Relaxed structures from a DFT study of the gas-phase reaction MoCl5 + Si(NH2)(OSiH3)3 → Mo(NHSi(OSiH3)3)Cl4 + HCl; second reactant: a molecular model of an amino group on oxide, surface modeled: silicon oxynitride

They can include metastable forms and fragments. Learned potentials proposed many of the starting structures.

A free molecule (4 Cl, 10 H, 1 Mo, 1 N, 3 O and 4 Si atoms, doublet), relaxed in ωB97X-D3(BJ):
23
pbc="F F F"
Mo -2.61 -0.592 -1.087
Cl -4.279 0.84 -0.664
Cl -3.829 -2.307 -0.167
Cl -2.119 -1.807 -2.89
Cl -1.361 1.176 -1.915
N -1.377 -0.801 0.291
H -1.633 -1.518 0.967
Si 0.255 -0.184 0.508
O 0.795 -1.057 1.762
Si 2.221 -1.817 2.095
H 2.303 -3.088 1.333
H 2.249 -2.099 3.549
H 3.361 -0.941 1.724
O 1.166 -0.518 -0.776
Si 1.821 0.145 -2.137
H 1.797 1.624 -2.053
H 3.226 -0.327 -2.213
H 1.074 -0.326 -3.326
O 0.263 1.378 0.873
Si -0.639 2.75 0.992
H -0.266 3.413 2.265
H -2.081 2.406 1.015
H -0.335 3.649 -0.144

The reactants' complex (5 Cl, 11 H, 1 Mo, 1 N, 3 O and 4 Si atoms, doublet), relaxed in ωB97X-D3(BJ):
25
pbc="F F F"
Mo -2.469 -0.755 -1.546
Cl -1.117 1.044 -2.13
Cl -3.52 0.572 -0.045
Cl -0.925 -2.158 -2.424
Cl -3.752 -2.545 -0.884
Cl -3.748 -0.412 -3.346
N -1.237 -1.206 0.308
H -0.97 -2.184 0.212
H -1.902 -1.172 1.078
Si 0.193 -0.234 0.72
O 1.282 -0.393 -0.443
Si 2.098 0.17 -1.762
H 2.039 1.649 -1.803
H 3.507 -0.264 -1.596
H 1.538 -0.418 -2.997
O -0.298 1.254 1.031
Si -0.466 2.847 0.642
H -1.839 3.111 0.163
H -0.214 3.615 1.886
H 0.534 3.227 -0.382
O 0.774 -0.915 2.071
Si 2.291 -1.155 2.675
H 2.88 -2.376 2.072
H 3.147 0.017 2.36
H 2.174 -1.321 4.142
